Relaxed structures from a DFT study of these cases:
- HfCl4 adsorbed on a full inhibitor layer of aniline (bound by aniline → C6H6N* + ½ H2; 4.3 per nm²) on bare NiAl(110)
- the reaction HfCl4 → HfCl3* + Cl* at a full inhibitor layer of aniline (bound by aniline → C6H6N* + ½ H2; 4.3 per nm²) on bare NiAl(110)
- the reaction [C6H6N]* + HfCl4 → Cl* + [C6H6N]HfCl3 at a full inhibitor layer of aniline (bound by aniline → C6H6N* + ½ H2; 4.3 per nm²) on bare NiAl(110)
- HfCl4 adsorbed on a full inhibitor layer of aniline (bound by aniline → C6H6N* + ½ H2; 4.3 per nm²), less one molecule per cell, on bare NiAl(110)
- the reaction [C6H6N]* + HfCl4 → Cl* + [C6H6N]HfCl3 at a full inhibitor layer of aniline (bound by aniline → C6H6N* + ½ H2; 4.3 per nm²), less one molecule per cell, on bare NiAl(110)
- the reaction HfCl4 → HfCl3* + Cl* at a full inhibitor layer of aniline (bound by aniline → C6H6N* + ½ H2; 4.3 per nm²), less one molecule per cell, on bare NiAl(110)

They can include metastable forms and reference structures, such as a clean host or a free molecule. Learned potentials proposed many of the starting structures, and made any amorphous part.

A slab (Al32C24Cl4H24HfN4Ni32), relaxed in r2SCAN+rVV10 with the first 32 atoms held:
121
Lattice="11.4299 0 0 -5.7149 8.0822 0 0 0 30" pbc="T T F"
Al 1.429 0 6
Al 4.286 0 6
Al 7.144 0 6
Al 10.001 0 6
Ni 0 2.021 6
Ni 2.857 2.021 6
Ni 5.715 2.021 6
Ni 8.572 2.021 6
Al -1.429 4.041 6
Al 1.429 4.041 6
Al 4.286 4.041 6
Al 7.144 4.041 6
Ni -2.857 6.062 6
Ni 0 6.062 6
Ni 2.857 6.062 6
Ni 5.715 6.062 6
Ni 0 0 8.021
Ni 2.857 0 8.021
Ni 5.715 0 8.021
Ni 8.572 0 8.021
Al -1.429 2.021 8.021
Al 1.429 2.021 8.021
Al 4.286 2.021 8.021
Al 7.144 2.021 8.021
Ni -2.857 4.041 8.021
Ni 0 4.041 8.021
Ni 2.858 4.041 8.021
Ni 5.715 4.041 8.021
Al -4.286 6.062 8.021
Al -1.429 6.062 8.021
Al 1.429 6.062 8.021
Al 4.286 6.062 8.021
Al 7.129 0.001 10.001
Ni 2.899 1.998 10.033
Ni 5.679 2.042 10.002
Al -1.459 4.028 10.047
Al 1.461 4.001 10.019
Al 4.262 4.046 10.03
Al 7.198 4.02 10.022
Ni 0.027 6.036 10.043
Al -4.311 8.066 10.04
Al -1.4 8.055 9.959
Ni -0.058 1.995 10.063
Ni 8.595 1.998 10.073
Ni 2.772 6.029 10.082
Ni 5.756 6.042 10.054
Ni -2.867 6.062 10.057
Al 4.293 8.041 10.051
Ni 2.972 0.029 11.817
Ni 0.05 4.053 11.834
Ni 5.784 4.068 11.838
Ni 2.788 8.049 11.894
Ni -0.025 8.059 11.894
Al 1.408 1.991 11.992
Al 7.064 1.982 12.041
Ni 2.89 4.037 12.038
Al 4.252 6.061 12.007
Ni 8.568 3.99 12.082
Al -1.429 6.057 12.074
Ni 5.714 8.063 12.068
Al 4.309 1.974 12.248
Al -4.224 6.016 12.232
Al 9.981 1.923 12.254
Al 1.386 6.076 12.499
N 3.679 3.136 13.695
N -4.842 7.13 13.678
N -1.976 2.976 13.785
H -1.287 3.696 13.992
H 4.48 3.672 14.03
H -4.174 7.821 14.019
H 1.028 3.099 14.127
H 7.791 0.863 14.352
N 1.508 5.865 14.353
H -0.789 7.25 14.458
H 2.358 5.377 14.621
C 2.993 2.636 14.84
C 5.876 6.591 14.798
H 10.191 0.126 14.911
C 1.601 2.611 14.913
H 7.148 4.864 14.944
C 8.823 2.651 15.013
C 7.982 1.544 15.178
C 6.279 5.371 15.349
C 4.786 7.265 15.346
C 0.667 5.986 15.434
C -0.535 6.719 15.371
H 4.81 2.13 15.871
C 3.727 2.167 15.935
C 0.951 2.133 16.047
H -1.695 4.318 16.021
H -0.131 2.145 16.091
C -2.341 3.454 16.131
C 7.433 1.256 16.425
C 5.58 4.818 16.411
C 4.088 6.716 16.411
H -2.288 7.385 16.395
H 6.791 0.387 16.528
C -1.36 6.831 16.482
H 1.883 4.773 16.727
C 0.987 5.379 16.666
H 5.906 3.877 16.835
H 3.227 7.234 16.813
C 4.473 5.483 16.935
C 1.687 1.724 17.148
C 3.078 1.745 17.086
C 8.555 3.15 17.373
C 7.721 2.045 17.532
H 3.846 4.987 17.672
C -1.005 6.263 17.701
C 0.179 5.533 17.778
H 3.666 1.404 17.93
H 1.183 1.399 18.048
H -2.637 3.788 18.217
H 7.306 1.801 18.502
H -1.641 6.374 18.569
H 0.47 5.065 18.712
Cl -4.38 6.813 18.815
Cl 5.048 3.571 19.737
Cl 3.174 7.013 19.708
Hf 5.198 5.886 19.853
Cl 5.735 6.198 22.067

A slab (Al32C24Cl4H24HfN4Ni32), relaxed in r2SCAN+rVV10 with the first 32 atoms held:
121
Lattice="11.4299 0 0 -5.7149 8.0822 0 0 0 30" pbc="T T F"
Al 1.429 0 6
Al 4.286 0 6
Al 7.144 0 6
Al 10.001 0 6
Ni 0 2.021 6
Ni 2.857 2.021 6
Ni 5.715 2.021 6
Ni 8.572 2.021 6
Al -1.429 4.041 6
Al 1.429 4.041 6
Al 4.286 4.041 6
Al 7.144 4.041 6
Ni -2.857 6.062 6
Ni 0 6.062 6
Ni 2.857 6.062 6
Ni 5.715 6.062 6
Ni 0 0 8.021
Ni 2.857 0 8.021
Ni 5.715 0 8.021
Ni 8.572 0 8.021
Al -1.429 2.021 8.021
Al 1.429 2.021 8.021
Al 4.286 2.021 8.021
Al 7.144 2.021 8.021
Ni -2.857 4.041 8.021
Ni 0 4.041 8.021
Ni 2.858 4.041 8.021
Ni 5.715 4.041 8.021
Al -4.286 6.062 8.021
Al -1.429 6.062 8.021
Al 1.429 6.062 8.021
Al 4.286 6.062 8.021
Al 7.129 0.001 10.001
Ni 2.9 1.997 10.032
Ni 5.679 2.043 10.002
Al -1.458 4.027 10.049
Al 1.46 4 10.019
Al 4.261 4.046 10.03
Al 7.199 4.02 10.022
Ni 0.027 6.036 10.043
Al -4.311 8.066 10.04
Al -1.399 8.055 9.959
Ni -0.059 1.993 10.063
Ni 8.596 1.998 10.074
Ni 2.77 6.029 10.083
Ni 5.756 6.042 10.053
Ni -2.866 6.063 10.057
Al 4.292 8.041 10.053
Ni 2.974 0.029 11.817
Ni 0.051 4.053 11.836
Ni 5.784 4.068 11.837
Ni 2.785 8.047 11.895
Ni -0.023 8.057 11.895
Al 1.409 1.992 11.991
Al 7.064 1.982 12.04
Ni 2.887 4.038 12.04
Al 4.252 6.062 12.008
Ni 8.568 3.988 12.084
Al -1.428 6.055 12.073
Ni 5.716 8.065 12.069
Al 4.309 1.974 12.243
Al -4.226 6.014 12.228
Al 9.982 1.922 12.253
Al 1.386 6.074 12.508
N 3.688 3.142 13.691
N -4.834 7.137 13.675
N -1.972 2.971 13.789
H -1.283 3.691 13.994
H 4.493 3.678 14.017
H -4.154 7.818 14.013
H 1.039 3.064 14.152
H 7.776 0.87 14.347
N 1.501 5.861 14.363
H -0.8 7.236 14.455
H 2.352 5.376 14.634
C 3.021 2.636 14.845
C 5.895 6.59 14.798
H 10.161 0.083 14.889
C 1.631 2.593 14.936
C 8.837 2.637 15.019
H 7.223 4.908 14.971
C 7.986 1.537 15.18
C 4.78 7.234 15.332
C 6.335 5.39 15.365
C 0.656 5.981 15.441
C -0.55 6.709 15.37
C 3.777 2.183 15.931
H 4.859 2.163 15.853
H -1.65 4.279 16.039
H -0.079 2.103 16.137
C 1.003 2.109 16.08
C -2.305 3.421 16.145
C 7.448 1.237 16.429
C 5.643 4.823 16.424
C 4.092 6.671 16.396
H -2.313 7.368 16.381
H 6.796 0.376 16.527
C -1.383 6.818 16.475
H 1.875 4.784 16.749
C 0.974 5.381 16.678
H 3.212 7.167 16.789
H 5.995 3.893 16.855
C 4.509 5.454 16.93
C 3.15 1.756 17.092
C 1.76 1.717 17.173
C 8.6 3.106 17.389
C 7.756 2.01 17.543
H 3.895 4.946 17.67
C -1.033 6.253 17.697
C 0.156 5.533 17.784
H 3.753 1.425 17.929
H 1.273 1.388 18.081
H -2.575 3.732 18.238
H 7.348 1.759 18.514
H -1.676 6.362 18.56
H 0.444 5.069 18.721
Cl -4.405 6.827 18.897
Cl 3.143 6.942 19.716
Cl 5.093 3.553 19.773
Hf 5.187 5.867 19.925
Cl 5.674 6.187 22.147

A slab (Al32C24H24N4Ni32), relaxed in r2SCAN+rVV10 with the first 32 atoms held:
116
Lattice="11.4299 0 0 -5.7149 8.0822 0 0 0 27.5" pbc="T T F"
Al 1.429 0 6
Al 4.286 0 6
Al 7.144 0 6
Al 10.001 0 6
Ni 0 2.021 6
Ni 2.857 2.021 6
Ni 5.715 2.021 6
Ni 8.572 2.021 6
Al -1.429 4.041 6
Al 1.429 4.041 6
Al 4.286 4.041 6
Al 7.144 4.041 6
Ni -2.857 6.062 6
Ni 0 6.062 6
Ni 2.857 6.062 6
Ni 5.715 6.062 6
Ni 0 0 8.021
Ni 2.857 0 8.021
Ni 5.715 0 8.021
Ni 8.572 0 8.021
Al -1.429 2.021 8.021
Al 1.429 2.021 8.021
Al 4.286 2.021 8.021
Al 7.144 2.021 8.021
Ni -2.857 4.041 8.021
Ni 0 4.041 8.021
Ni 2.858 4.041 8.021
Ni 5.715 4.041 8.021
Al -4.286 6.062 8.021
Al -1.429 6.062 8.021
Al 1.429 6.062 8.021
Al 4.286 6.062 8.021
Al 7.125 0.001 9.999
Ni 2.901 1.998 10.031
Ni 5.677 2.043 10.004
Al 1.461 4.002 10.017
Al 4.258 4.046 10.031
Al 7.199 4.02 10.022
Ni 0.027 6.036 10.044
Ni 5.755 6.04 10.05
Al -4.309 8.065 10.038
Al -1.399 8.054 9.96
Ni -0.057 1.99 10.063
Ni 8.594 1.998 10.072
Al -1.456 4.027 10.051
Ni 2.771 6.032 10.081
Ni -2.869 6.062 10.061
Al 4.292 8.04 10.051
Ni 2.977 0.031 11.82
Ni 0.061 4.057 11.837
Ni 5.78 4.061 11.834
Ni 2.779 8.045 11.89
Ni -0.024 8.057 11.9
Al 1.414 1.995 11.987
Al 7.063 1.982 12.038
Ni 2.88 4.035 12.042
Al 4.254 6.061 12.008
Ni 8.571 3.987 12.089
Al -1.43 6.054 12.072
Ni -5.707 8.071 12.062
Al 9.983 1.92 12.24
Al -4.24 5.998 12.236
Al 4.304 1.979 12.26
Al 1.392 6.071 12.521
N 3.707 3.18 13.709
N -4.836 7.16 13.655
N -1.944 2.982 13.772
H -1.231 3.682 13.97
H 4.52 3.728 13.99
H -4.107 7.801 13.971
H 1.069 2.81 14.2
H 7.691 0.979 14.332
N 1.507 5.849 14.376
H -0.74 7.29 14.408
H 2.343 5.346 14.658
H 4.25 7.983 14.657
C 5.923 6.659 14.825
C 3.097 2.694 14.899
C 1.724 2.462 14.997
C 8.889 2.652 15.014
C 7.968 1.61 15.174
C 4.708 7.195 15.243
H 7.473 5.231 15.259
C -0.529 6.765 15.335
C 0.656 6.009 15.442
C 6.524 5.648 15.58
C 3.898 2.427 16.015
H 4.968 2.6 15.953
H -1.447 4.19 16.047
C -2.164 3.381 16.149
H 0.099 1.749 16.202
C 1.168 1.92 16.153
H -2.3 7.485 16.287
C 7.437 1.32 16.426
C 4.104 6.736 16.409
C -1.392 6.906 16.411
H 6.725 0.506 16.518
C 5.916 5.193 16.742
C 0.94 5.428 16.697
H 3.162 7.169 16.724
H 1.838 4.828 16.806
C 3.337 1.931 17.181
C 4.704 5.734 17.16
C 1.972 1.655 17.253
H 6.394 4.405 17.313
C 8.752 3.072 17.399
C 7.827 2.042 17.548
C -1.09 6.342 17.647
C 0.089 5.608 17.776
H 3.981 1.723 18.029
H 4.227 5.37 18.063
H 1.539 1.248 18.158
H -2.353 3.651 18.255
H 7.422 1.799 18.523
H -1.764 6.464 18.486
H 0.343 5.152 18.727

A slab (Al32C24Cl4H24HfN4Ni32), relaxed in r2SCAN+rVV10 with the first 32 atoms held:
121
Lattice="11.4299 0 0 -5.7149 8.0822 0 0 0 30" pbc="T T F"
Al 1.429 0 6
Al 4.286 0 6
Al 7.144 0 6
Al 10.001 0 6
Ni 0 2.021 6
Ni 2.857 2.021 6
Ni 5.715 2.021 6
Ni 8.572 2.021 6
Al -1.429 4.041 6
Al 1.429 4.041 6
Al 4.286 4.041 6
Al 7.144 4.041 6
Ni -2.857 6.062 6
Ni 0 6.062 6
Ni 2.857 6.062 6
Ni 5.715 6.062 6
Ni 0 0 8.021
Ni 2.857 0 8.021
Ni 5.715 0 8.021
Ni 8.572 0 8.021
Al -1.429 2.021 8.021
Al 1.429 2.021 8.021
Al 4.286 2.021 8.021
Al 7.144 2.021 8.021
Ni -2.857 4.041 8.021
Ni 0 4.041 8.021
Ni 2.858 4.041 8.021
Ni 5.715 4.041 8.021
Al -4.286 6.062 8.021
Al -1.429 6.062 8.021
Al 1.429 6.062 8.021
Al 4.286 6.062 8.021
Al 1.441 0.008 10.022
Al 7.166 0.001 9.98
Ni -0.01 2.037 9.981
Ni 5.7 1.981 10.042
Al -1.414 4.048 9.993
Al 1.44 4.013 10.024
Al 4.281 4.028 10.015
Al 7.113 4.037 9.962
Ni 0.052 6.058 10.017
Al 4.264 8.078 9.977
Ni 2.901 1.988 10.098
Ni 8.565 2.037 10.076
Ni 2.83 6.017 10.061
Ni -2.874 6.086 10.056
Ni 5.699 6.073 10.084
Al -1.43 8.063 10.051
Ni -0.068 0.1 11.813
Ni -2.923 4.15 11.772
Ni 2.866 7.949 11.848
Ni 5.747 3.923 11.853
Ni 2.887 4.013 11.925
Ni -0.011 4.056 11.891
Ni 0.118 8.043 11.862
Ni 2.831 0.05 11.962
Al 1.378 2.064 12.125
Al -1.386 6.061 12.083
Al 7.211 1.96 12.23
Al 9.982 2.028 12.189
Al 4.321 5.973 12.183
Al 7.046 6.063 12.241
Al 4.301 2.053 12.478
Al 1.422 6.009 12.565
N 8.602 2.319 13.658
H 8.686 3.347 13.718
N 5.604 6.318 13.716
H 5.47 7.333 13.839
Cl -2.748 6.944 13.972
H 4.991 0.594 14.254
N 4.573 1.521 14.352
H 6.806 4.029 14.447
N 1.87 5.882 14.403
H 2.851 6.074 14.588
H -0.737 5.447 14.675
H 7.205 0.412 14.996
C 8.756 1.893 15.015
C 5.757 5.801 15.032
H -1.055 3.256 15.319
C 6.467 4.626 15.288
H 3.314 3.678 15.441
C 7.934 0.938 15.603
C 4.45 1.819 15.631
C -0.205 5.538 15.612
C 1.189 5.717 15.578
Cl 1.229 1.202 15.776
C -1.713 2.538 15.792
H 4.692 7.443 15.93
C 3.83 3.019 16.133
C 5.265 6.538 16.114
H -0.585 7.961 16.347
C 4.844 0.882 16.648
C 6.763 4.254 16.592
H 7.333 3.352 16.774
H -1.978 5.365 16.787
C -0.898 5.479 16.81
C 1.849 5.756 16.822
H 2.919 5.927 16.822
C 8.047 0.692 16.968
C -1.607 2.288 17.148
C 5.553 6.156 17.416
H 1.675 8.053 17.426
C 3.929 3.354 17.476
Hf 2.506 1.314 17.705
C 8.979 1.363 17.749
H -0.873 2.828 17.73
C 6.329 5.027 17.66
H 3.463 4.264 17.818
C 4.996 1.254 17.984
C -0.231 5.552 18.031
C 1.155 5.67 18.017
H 5.191 6.764 18.238
C 4.524 2.494 18.43
H 5.383 0.525 18.684
H 6.589 4.75 18.674
H 9.044 1.169 18.814
Cl -3.119 7.354 18.807
H -0.777 5.491 18.964
H 1.703 5.715 18.954
Cl 1.282 2.499 19.297
H 4.594 2.789 19.467

A slab (Al32C24Cl4H24HfN4Ni32), relaxed in r2SCAN+rVV10 with the first 32 atoms held:
121
Lattice="11.4299 0 0 -5.7149 8.0822 0 0 0 30" pbc="T T F"
Al 1.429 0 6
Al 4.286 0 6
Al 7.144 0 6
Al 10.001 0 6
Ni 0 2.021 6
Ni 2.857 2.021 6
Ni 5.715 2.021 6
Ni 8.572 2.021 6
Al -1.429 4.041 6
Al 1.429 4.041 6
Al 4.286 4.041 6
Al 7.144 4.041 6
Ni -2.857 6.062 6
Ni 0 6.062 6
Ni 2.857 6.062 6
Ni 5.715 6.062 6
Ni 0 0 8.021
Ni 2.857 0 8.021
Ni 5.715 0 8.021
Ni 8.572 0 8.021
Al -1.429 2.021 8.021
Al 1.429 2.021 8.021
Al 4.286 2.021 8.021
Al 7.144 2.021 8.021
Ni -2.857 4.041 8.021
Ni 0 4.041 8.021
Ni 2.858 4.041 8.021
Ni 5.715 4.041 8.021
Al -4.286 6.062 8.021
Al -1.429 6.062 8.021
Al 1.429 6.062 8.021
Al 4.286 6.062 8.021
Al 7.139 0.013 9.976
Ni -0.006 2.003 10.003
Ni 5.691 2.011 10.046
Al -1.396 4.036 9.955
Al 1.441 4.008 10.028
Al 4.27 4.021 10.021
Al 7.118 4.026 9.988
Ni -2.863 6.077 9.999
Ni 0.073 6.055 10.003
Al -4.29 8.075 10.034
Al -1.431 8.072 10.028
Al 4.271 8.074 10.025
Ni 2.889 1.976 10.093
Ni 8.57 2.032 10.082
Ni 2.838 6.021 10.114
Ni 5.666 6.062 10.086
Ni -2.815 4.111 11.75
Ni 2.773 7.966 11.828
Ni 5.76 0.002 11.873
Ni 11.383 0.022 11.909
Ni -0.045 4.016 11.877
Ni 2.88 4.006 11.93
Ni 5.708 3.983 11.894
Ni 2.871 0.064 11.953
Al -1.382 6.066 11.988
Al 1.379 2.061 12.115
Al 7.164 5.997 12.058
Al 9.961 1.986 12.212
Al 7.181 1.989 12.251
Al 4.316 5.99 12.311
Al 1.344 6.008 12.482
Al 4.292 2.055 12.563
N 8.565 2.319 13.689
H 8.65 3.35 13.717
Cl -3.386 7.047 13.935
N 4.616 6.574 14.087
H 6.116 4.349 14.299
N 1.612 5.914 14.338
H 4.187 7.474 14.29
H 4.804 0.587 14.418
N 4.425 1.535 14.462
H -1.07 5.752 14.544
H 2.603 5.988 14.557
H 7.154 0.443 15.066
C 8.688 1.946 15.065
C 5.983 4.897 15.232
C 5.197 6.064 15.233
H -1.152 3.349 15.361
H 3.193 3.766 15.417
C -0.539 5.79 15.486
C 0.868 5.851 15.481
C 7.857 1.007 15.67
C 4.328 1.924 15.722
C -1.815 2.641 15.843
Cl 1.115 1.289 16.002
C 3.724 3.163 16.146
H 7.228 3.572 16.356
C 6.615 4.463 16.387
C 5.015 6.722 16.463
H 4.411 7.622 16.492
H 5.031 0.049 16.564
H -2.341 5.7 16.627
C -1.258 5.748 16.671
C 1.501 5.878 16.741
C 4.743 1.069 16.798
H 2.578 6.007 16.76
C 7.925 0.83 17.05
C 9.668 2.465 17.215
H 7.273 0.109 17.516
C 3.827 3.588 17.463
C 6.45 5.141 17.589
C 5.623 6.263 17.619
H 3.376 4.527 17.744
C 8.81 1.562 17.83
H -1.056 3.043 17.796
Hf 2.419 1.554 17.884
C -0.61 5.758 17.904
C 0.78 5.827 17.921
C 4.916 1.538 18.101
C 4.449 2.806 18.464
H 6.955 4.799 18.484
H 5.465 6.802 18.547
H 5.328 0.867 18.844
H -1.175 5.707 18.826
H 8.839 1.42 18.905
H 1.31 5.852 18.869
Cl -3.2 7.675 19.125
Cl 1.197 2.842 19.392
H 4.541 3.18 19.473

A slab (Al32C24H24N4Ni32), relaxed in r2SCAN+rVV10 with the first 32 atoms held:
116
Lattice="11.4299 0 0 -5.7149 8.0822 0 0 0 27.5" pbc="T T F"
Al 1.429 0 6
Al 4.286 0 6
Al 7.144 0 6
Al 10.001 0 6
Ni 0 2.021 6
Ni 2.857 2.021 6
Ni 5.715 2.021 6
Ni 8.572 2.021 6
Al -1.429 4.041 6
Al 1.429 4.041 6
Al 4.286 4.041 6
Al 7.144 4.041 6
Ni -2.857 6.062 6
Ni 0 6.062 6
Ni 2.857 6.062 6
Ni 5.715 6.062 6
Ni 0 0 8.021
Ni 2.857 0 8.021
Ni 5.715 0 8.021
Ni 8.572 0 8.021
Al -1.429 2.021 8.021
Al 1.429 2.021 8.021
Al 4.286 2.021 8.021
Al 7.144 2.021 8.021
Ni -2.857 4.041 8.021
Ni 0 4.041 8.021
Ni 2.858 4.041 8.021
Ni 5.715 4.041 8.021
Al -4.286 6.062 8.021
Al -1.429 6.062 8.021
Al 1.429 6.062 8.021
Al 4.286 6.062 8.021
Al 7.144 0.015 9.927
Ni -0.042 1.983 10.035
Al -1.418 4.046 9.979
Al 1.409 4.017 10.002
Al 4.288 4.041 10.032
Al 7.145 4.051 9.979
Ni -2.841 6.117 9.975
Ni 0.031 6.068 10.005
Al 1.429 0.015 10.105
Al 4.277 0.023 10.054
Ni 2.887 2.021 10.065
Ni 5.717 2.024 10.065
Ni 8.565 2.037 10.096
Ni 2.819 6.032 10.077
Ni 5.706 6.063 10.057
Al 4.297 8.064 10.053
Ni -2.852 4.148 11.8
Ni 0.152 8.044 11.827
Ni 2.72 8 11.786
Ni -0.028 4.044 11.885
Ni 2.801 4.024 11.893
Ni 5.794 4.053 11.9
Al -1.4 6.064 12.041
Ni 2.917 0.04 12.074
Ni 11.378 0.011 12.087
Al 1.351 2.038 12.068
Al 4.25 5.982 12.137
Al -4.21 6.091 12.066
Al 9.955 2.05 12.223
Al 4.33 2.133 12.244
Al 7.207 2.028 12.284
Al 1.365 5.995 12.547
N 4.85 7.006 13.641
N 3.947 0.946 13.714
N 8.646 2.231 13.741
H 4.724 0.288 13.8
H 8.611 3.246 13.92
H 4.181 7.644 14.067
N 1.6 6.073 14.405
H -0.63 4.578 14.468
H 2.118 2.788 14.555
C 5.523 6.292 14.698
H 2.37 6.671 14.688
H -4.19 7.576 14.744
H 3.925 4.865 14.908
C 3.496 1.19 15.03
C 8.699 1.623 15.049
H -0.588 1.43 15.056
C -4.653 6.685 15.157
H 6.574 1.739 15.345
C 2.532 2.157 15.338
C 4.906 5.169 15.261
C -0.241 4.853 15.445
C 0.947 5.607 15.521
C 9.925 1.29 15.624
C 7.528 1.478 15.794
H -0.918 7.762 15.852
C 4.05 0.438 16.077
C -4.01 5.943 16.146
C 5.544 4.44 16.254
H -1.826 3.89 16.503
H -3.03 6.25 16.486
C -0.912 4.466 16.595
C 2.118 2.341 16.651
H 5.051 3.569 16.674
C 6.811 4.821 16.69
C 1.449 5.891 16.808
C 9.983 0.837 16.938
H 1.364 3.086 16.866
H 2.388 6.426 16.89
C 7.592 1.052 17.113
C 3.642 0.638 17.387
H 10.947 0.587 17.369
H 7.318 4.244 17.455
C 8.82 0.739 17.691
H 6.676 0.955 17.684
C 2.666 1.584 17.682
C -0.431 4.798 17.859
C 0.767 5.505 17.949
H 4.079 0.032 18.173
H 8.865 0.401 18.72
H 2.335 1.737 18.703
H -0.965 4.492 18.75
H 1.183 5.749 18.922

A slab (Al32C18ClH18N3Ni32), relaxed in r2SCAN+rVV10 with the first 32 atoms held:
104
Lattice="11.4299 0 0 -5.7149 8.0822 0 0 0 30" pbc="T T F"
Al 1.429 0 6
Al 4.286 0 6
Al 7.144 0 6
Al 10.001 0 6
Ni 0 2.021 6
Ni 2.857 2.021 6
Ni 5.715 2.021 6
Ni 8.572 2.021 6
Al -1.429 4.041 6
Al 1.429 4.041 6
Al 4.286 4.041 6
Al 7.144 4.041 6
Ni -2.857 6.062 6
Ni 0 6.062 6
Ni 2.857 6.062 6
Ni 5.715 6.062 6
Ni 0 0 8.021
Ni 2.857 0 8.021
Ni 5.715 0 8.021
Ni 8.572 0 8.021
Al -1.429 2.021 8.021
Al 1.429 2.021 8.021
Al 4.286 2.021 8.021
Al 7.144 2.021 8.021
Ni -2.857 4.041 8.021
Ni 0 4.041 8.021
Ni 2.858 4.041 8.021
Ni 5.715 4.041 8.021
Al -4.286 6.062 8.021
Al -1.429 6.062 8.021
Al 1.429 6.062 8.021
Al 4.286 6.062 8.021
Al 7.137 0.002 10.017
Ni -0.053 2.005 10.033
Ni 5.678 2.029 10.013
Al -1.446 4.033 10.032
Al 1.475 4.018 10.004
Al 4.263 4.037 10.025
Al 7.186 4.001 10.017
Ni 5.736 6.048 10.035
Al -1.44 8.048 10.027
Al 4.289 8.046 10.038
Al -4.294 8.064 10.009
Ni 2.899 1.983 10.064
Ni 8.601 2.003 10.076
Ni -2.89 6.04 10.07
Ni 0.046 6.049 10.052
Ni 2.806 6.037 10.088
Ni 5.767 4.019 11.841
Ni 0.079 4.081 11.825
Ni 2.837 -0.001 11.945
Al 1.392 2.047 11.949
Ni -0.006 8.046 11.916
Ni 2.831 8.057 11.908
Ni 2.894 4.026 12.028
Al -1.421 6.058 12.033
Ni 5.715 8.078 11.973
Al 7.078 1.967 12.073
Ni -2.821 3.996 12.06
Al 7.147 5.916 12.148
Al 4.285 6.061 12.053
Al 10.002 1.933 12.246
Al 4.281 1.94 12.252
Al 1.437 6.076 12.496
N -1.898 3.061 13.723
N 3.718 3.156 13.701
H 4.551 3.705 13.916
Cl -4.281 7.432 13.873
H -1.193 3.756 13.96
H 1.117 2.503 14.24
N 1.395 5.823 14.346
H -0.571 7.627 14.251
H 8.506 0.698 14.547
H 2.088 5.154 14.667
C 8.773 2.809 14.902
C 3.131 2.816 14.952
C 1.796 2.441 15.09
C 8.293 1.532 15.209
C -0.516 7.072 15.184
C 0.513 6.127 15.359
H -2.519 4.853 15.558
C 8.536 3.861 15.792
H 3.527 0.015 16.032
H 4.976 3.143 16.015
C 3.931 2.858 16.102
C -1.411 7.36 16.203
C 1.28 2.062 16.324
C 7.585 1.318 16.389
H 0.236 1.777 16.396
H 7.225 0.322 16.619
C 0.617 5.509 16.622
H 1.409 4.788 16.791
C 7.843 3.636 16.971
C 7.36 2.364 17.274
C 3.408 2.506 17.336
C -1.302 6.735 17.441
C 2.085 2.091 17.456
C -0.273 5.814 17.638
H 7.681 4.463 17.654
H 6.824 2.185 18.198
H 4.052 2.535 18.208
H -1.998 6.968 18.238
H 1.681 1.813 18.421
H -0.167 5.318 18.597

A slab (Al32C18Cl4H18HfN3Ni32), relaxed in r2SCAN+rVV10 with the first 32 atoms held:
108
Lattice="11.4299 0 0 -5.7149 8.0822 0 0 0 27.5" pbc="T T F"
Al 1.429 0 6
Al 4.286 0 6
Al 7.144 0 6
Al 10.001 0 6
Ni 0 2.021 6
Ni 2.857 2.021 6
Ni 5.715 2.021 6
Ni 8.572 2.021 6
Al -1.429 4.041 6
Al 1.429 4.041 6
Al 4.286 4.041 6
Al 7.144 4.041 6
Ni -2.857 6.062 6
Ni 0 6.062 6
Ni 2.857 6.062 6
Ni 5.715 6.062 6
Ni 0 0 8.021
Ni 2.857 0 8.021
Ni 5.715 0 8.021
Ni 8.572 0 8.021
Al -1.429 2.021 8.021
Al 1.429 2.021 8.021
Al 4.286 2.021 8.021
Al 7.144 2.021 8.021
Ni -2.857 4.041 8.021
Ni 0 4.041 8.021
Ni 2.858 4.041 8.021
Ni 5.715 4.041 8.021
Al -4.286 6.062 8.021
Al -1.429 6.062 8.021
Al 1.429 6.062 8.021
Al 4.286 6.062 8.021
Al 7.146 0.021 10.007
Ni 2.866 2.016 9.976
Ni 5.687 2.023 9.979
Al 1.424 4.035 10.016
Al 4.301 4.05 9.971
Ni -2.9 6.046 10.041
Ni 2.823 6.059 10.005
Al -1.425 8.072 9.963
Al 1.401 0 10.052
Ni -0.029 2.032 10.128
Ni 8.61 2.024 10.1
Al -1.418 4.04 10.101
Al 7.165 4.023 10.07
Ni 0.036 6.063 10.054
Ni 5.738 6.06 10.089
Al 4.31 8.076 10.058
Ni 2.948 0.034 11.842
Ni 2.949 4.017 11.845
Ni 5.681 0.001 11.88
Ni 8.537 0.038 11.915
Ni 5.655 4.055 11.914
Ni 0.15 4.106 12.007
Al -1.475 6.092 12.004
Al 4.207 6.064 12.042
Al 1.492 2.018 12.062
Al 7.042 2.011 12.053
Ni 8.561 4.028 12.092
Ni 5.711 8.079 12.077
Al 4.287 2.023 12.151
Al -1.4 1.99 12.281
Al 7.166 6.018 12.252
Al 1.45 6.166 12.27
N -4.933 7.037 13.745
N -2.013 3.057 13.768
N 0.918 5.066 13.774
H 1.661 4.402 13.985
H -1.345 3.761 14.069
H -4.33 7.796 14.055
H 8.284 0.673 14.299
H -0.79 7.139 14.281
H 6.093 4.526 14.5
C 5.689 6.61 14.821
C 8.606 2.722 14.884
C 8.046 1.45 15.022
C 0.315 5.426 15.006
C 5.526 5.246 15.081
C -0.566 6.505 15.134
H 10.658 0.495 15.314
Cl 2.048 1.372 15.491
C 4.982 7.533 15.626
H -2.617 4.658 15.801
C 8.374 3.669 15.888
C 7.237 1.145 16.111
H 1.356 3.894 16.089
C 4.662 4.805 16.076
H 6.821 0.149 16.198
H 4.561 3.739 16.249
C 0.651 4.714 16.166
C -1.095 6.843 16.375
H -1.749 7.704 16.441
C 4.097 7.07 16.607
C 3.942 5.711 16.843
C 7.591 3.347 16.985
C 7.002 2.091 17.098
H 3.503 7.785 17.159
C 0.131 5.067 17.402
Hf 0.964 0.699 17.481
C -0.756 6.132 17.518
H 3.257 5.366 17.607
H 7.433 4.089 17.757
H 6.385 1.848 17.955
Cl -0.949 1.825 18.131
H 0.422 4.502 18.28
Cl -4.353 6.66 18.316
H -1.169 6.407 18.481
Cl 2.455 1.863 18.835
